Relaxed surfaces of BaScZr2N4 (R-3m)

Miller indices refer to the conventional cell with roughly a = 3.3 Å, c = 33.7 Å. A slab's termination, or an adsorbate's site, needn't be the most stable one. Unless it was free, the lattice is the bulk crystal's, which may come from another functional.

A (0001) slab (2 Ba, 8 N, 2 Sc and 4 Zr atoms), relaxed in r2SCAN:
16
Lattice="3.2963 0 0 0 5.7094 0 0 0 27.4641" pbc="T T F"
Ba 0 5.595 8.164
N 1.648 0.884 9.932
N 0 3.867 10.08
Zr 0 1.949 11.003
Zr 1.648 4.748 11.131
N 1.648 2.841 12.42
N 0 0.012 12.47
Sc 1.648 0.952 13.732
Sc 0 3.806 13.732
N 0 1.891 14.994
N 1.648 4.772 15.044
Zr 1.648 2.864 16.333
Zr 0 5.663 16.461
N 0 3.746 17.384
N 1.648 1.019 17.532
Ba 0 2.017 19.301

A (01-18) slab (5 Ba, 20 N, 5 Sc and 10 Zr atoms), relaxed in r2SCAN:
40
Lattice="3.2963 0 0 0 13.9285 0 0 0 26.0603" pbc="T T F"
Ba 1.648 6.342 7.922
N 0 3.768 7.979
Zr 1.648 2.462 8.228
N 0 0.685 8.349
N 0 8.505 8.489
N 0 11.511 8.513
Sc 1.648 13.106 8.484
Zr 1.648 9.947 8.613
N 1.648 2.333 10.323
Ba 0 4.649 10.548
Zr 0 0.902 10.578
N 1.648 13.158 10.642
Zr 0 8.225 10.742
N 1.648 9.949 10.719
N 1.648 6.825 10.829
Sc 0 11.569 10.769
N 0 0.745 12.768
Ba 1.648 3.007 13.03
N 0 8.366 13.046
Sc 1.648 9.971 13.03
N 0 11.577 13.014
Zr 1.648 13.26 12.968
Zr 1.648 6.682 13.093
N 0 5.269 13.292
N 1.648 13.117 15.231
Sc 0 8.373 15.292
N 1.648 9.994 15.341
Zr 0 11.717 15.318
N 1.648 6.784 15.418
Ba 0 1.365 15.513
Zr 0 5.112 15.482
N 1.648 3.681 15.738
Zr 1.648 9.996 17.447
N 0 8.432 17.547
Sc 1.648 6.837 17.576
N 0 11.438 17.572
N 0 5.329 17.712
Zr 1.648 3.552 17.832
N 0 2.246 18.081
Ba 1.648 13.6 18.139

A (0 1 -1 11) slab (10 Ba, 40 N, 10 Sc and 20 Zr atoms), relaxed in r2SCAN:
80
Lattice="6.5926 0 0 1.6482 15.6721 0 0 0 26.4232" pbc="T T F"
Ba 6.595 0.906 7.355
N 1.592 2.463 8.58
N 5.001 2.464 8.58
Zr 3.297 3.732 8.856
Zr 6.593 3.882 8.943
N 1.662 5.355 9.061
N 4.931 5.355 9.061
Sc 3.297 6.862 9.277
Sc 6.592 6.915 9.281
N 1.644 8.388 9.366
N 4.948 8.384 9.369
N 1.65 11.448 9.415
N 4.943 11.437 9.384
Zr 3.296 10.089 9.484
Zr 6.593 10.1 9.49
Ba 3.312 13.774 9.56
Ba 6.572 13.788 9.554
N 6.592 0.31 10.411
N 3.297 0.313 10.562
Zr 1.653 1.689 10.628
Zr 4.94 1.691 10.63
N 3.296 3.42 10.944
N 6.593 3.442 10.989
Sc 1.664 5.026 11.3
Sc 4.929 5.026 11.3
N 3.296 6.593 11.441
N 6.593 6.605 11.433
N 3.297 9.684 11.549
Zr 1.651 8.242 11.615
Zr 4.942 8.243 11.614
N 6.592 9.69 11.555
Ba 1.648 11.902 12.072
Ba 4.944 11.895 12.078
N 3.291 14.046 12.612
N 6.598 14.047 12.613
Zr 4.944 15.449 12.657
Zr 1.648 15.456 12.652
N 1.644 1.473 12.925
N 4.949 1.473 12.925
Sc 3.297 3.061 13.209
Sc 6.592 3.078 13.214
N 1.652 4.666 13.499
N 4.94 4.666 13.498
Zr 3.297 6.355 13.771
Zr 6.593 6.362 13.767
N 1.654 7.765 13.811
N 4.939 7.765 13.81
Ba 6.593 9.916 14.345
Ba 3.296 9.909 14.352
Zr 3.293 13.569 14.808
Zr 6.595 13.568 14.81
N 1.648 12.127 14.874
N 4.945 12.121 14.868
N 1.649 15.219 14.982
N 4.944 15.207 14.991
Sc 1.633 1.113 15.123
Sc 4.96 1.113 15.123
N 3.296 2.697 15.434
N 6.593 2.719 15.479
Zr 4.949 4.449 15.793
Zr 1.643 4.45 15.795
N 6.592 5.826 15.861
N 3.296 5.829 16.012
Ba 1.632 8.037 16.863
Ba 4.965 8.024 16.869
Zr 1.649 11.722 16.939
Zr 4.944 11.711 16.933
N 3.295 10.363 17.008
N 6.595 10.374 17.039
N 3.3 13.423 17.058
N 6.589 13.427 17.054
Sc 1.648 14.949 17.147
Sc 4.945 14.896 17.143
N 1.634 0.784 17.363
N 4.958 0.784 17.362
Zr 3.296 2.257 17.481
Zr 6.592 2.407 17.567
N 1.704 3.676 17.843
N 4.888 3.675 17.843
Ba 3.294 5.233 19.068

A (01-15) slab (4 Ba, 16 N, 4 Sc and 8 Zr atoms), relaxed in r2SCAN with the first 11 atoms held:
32
Lattice="3.2963 0 0 1.6482 12.5972 0 0 0 26.2837" pbc="T T F"
N 1.648 6.23 11.469
Sc 3.296 4.681 11.865
N 1.648 3.132 12.261
Zr 3.296 1.494 12.62
N 1.648 0.144 13.097
Ba 1.648 10.441 13.187
N 3.296 8.14 13.276
Zr 1.648 6.79 13.753
N 3.296 5.152 14.112
Sc 1.648 3.603 14.508
N 3.296 2.054 14.904
Ba 1.648 11.202 6.234
N 3.296 9.921 7.659
Zr 1.648 8.692 8.523
N 3.296 7.174 8.948
Sc 1.648 5.689 9.395
N 3.296 4.169 9.727
Zr 1.648 2.665 10.147
Ba 3.296 11.671 10.09
N 3.296 1.277 10.434
N 1.648 9.253 10.519
Zr 3.296 7.857 11.126
Zr 1.648 0.379 15.278
N 1.648 11.633 15.765
N 1.648 7.008 15.964
Zr 3.296 5.609 16.206
Ba 3.296 9.233 16.411
N 1.648 4.133 16.628
Sc 3.296 2.539 16.985
N 1.648 1.163 17.363
Zr 1.648 12.031 17.901
N 3.296 10.913 18.287

A (01-15) slab (8 Ba, 32 N, 8 Sc and 16 Zr atoms), relaxed in r2SCAN:
64
Lattice="6.5926 0 0 1.6482 12.5972 0 0 0 26.373" pbc="T T F"
Ba 6.45 7.361 7.257
Sc 4.988 3.299 8.168
N 3.474 2 8.525
N 6.439 1.981 8.54
Ba 3.277 9.745 8.698
Zr 1.655 0.728 8.84
Zr 4.946 0.381 8.896
N 1.766 11.794 9.123
N 4.831 11.794 9.12
N 1.588 6.893 9.227
N 4.978 6.948 9.293
Zr 3.275 5.799 9.831
Zr 6.619 5.673 9.963
N 4.943 4.045 10.218
N 1.64 4.11 10.4
Sc 3.276 2.629 10.619
Sc 6.617 2.589 10.652
N 1.651 1.031 10.935
N 4.948 0.909 10.973
Zr 1.648 11.888 11.283
Zr 4.941 11.885 11.277
Ba 1.612 8.365 11.646
Ba 4.968 8.328 11.681
N 3.3 10.527 11.653
N 6.592 10.591 11.72
N 6.583 6.046 12.029
N 3.31 6.066 11.958
Zr 1.668 4.677 12.489
Zr 4.937 4.652 12.497
N 3.317 3.027 12.851
N 6.568 3.016 12.858
Sc 4.941 1.435 13.176
Sc 1.651 1.458 13.197
N 1.673 12.475 13.515
N 4.923 12.464 13.522
Zr 3.304 10.839 13.876
Zr 6.573 10.814 13.884
N 1.658 9.445 14.344
N 4.931 9.425 14.415
N 1.649 4.899 14.653
N 4.941 4.963 14.72
Ba 6.629 7.126 14.727
Ba 3.272 7.163 14.692
Zr 3.3 3.606 15.096
Zr 6.593 3.603 15.09
N 4.942 1.863 15.438
N 1.644 1.985 15.4
Sc 6.569 0.304 15.722
Sc 3.316 0.265 15.754
N 6.6 11.38 15.973
N 3.298 11.446 16.155
Zr 1.622 9.817 16.41
Zr 4.966 9.692 16.542
N 3.263 8.543 17.08
N 6.653 8.597 17.146
N 3.41 3.697 17.253
N 6.474 3.697 17.25
Zr 4.938 2.165 17.533
Zr 1.647 2.512 17.477
Ba 4.964 5.746 17.675
N 0.153 0.912 17.833
N 3.119 0.894 17.848
Sc 3.253 12.192 18.205
Ba 1.791 8.13 19.116
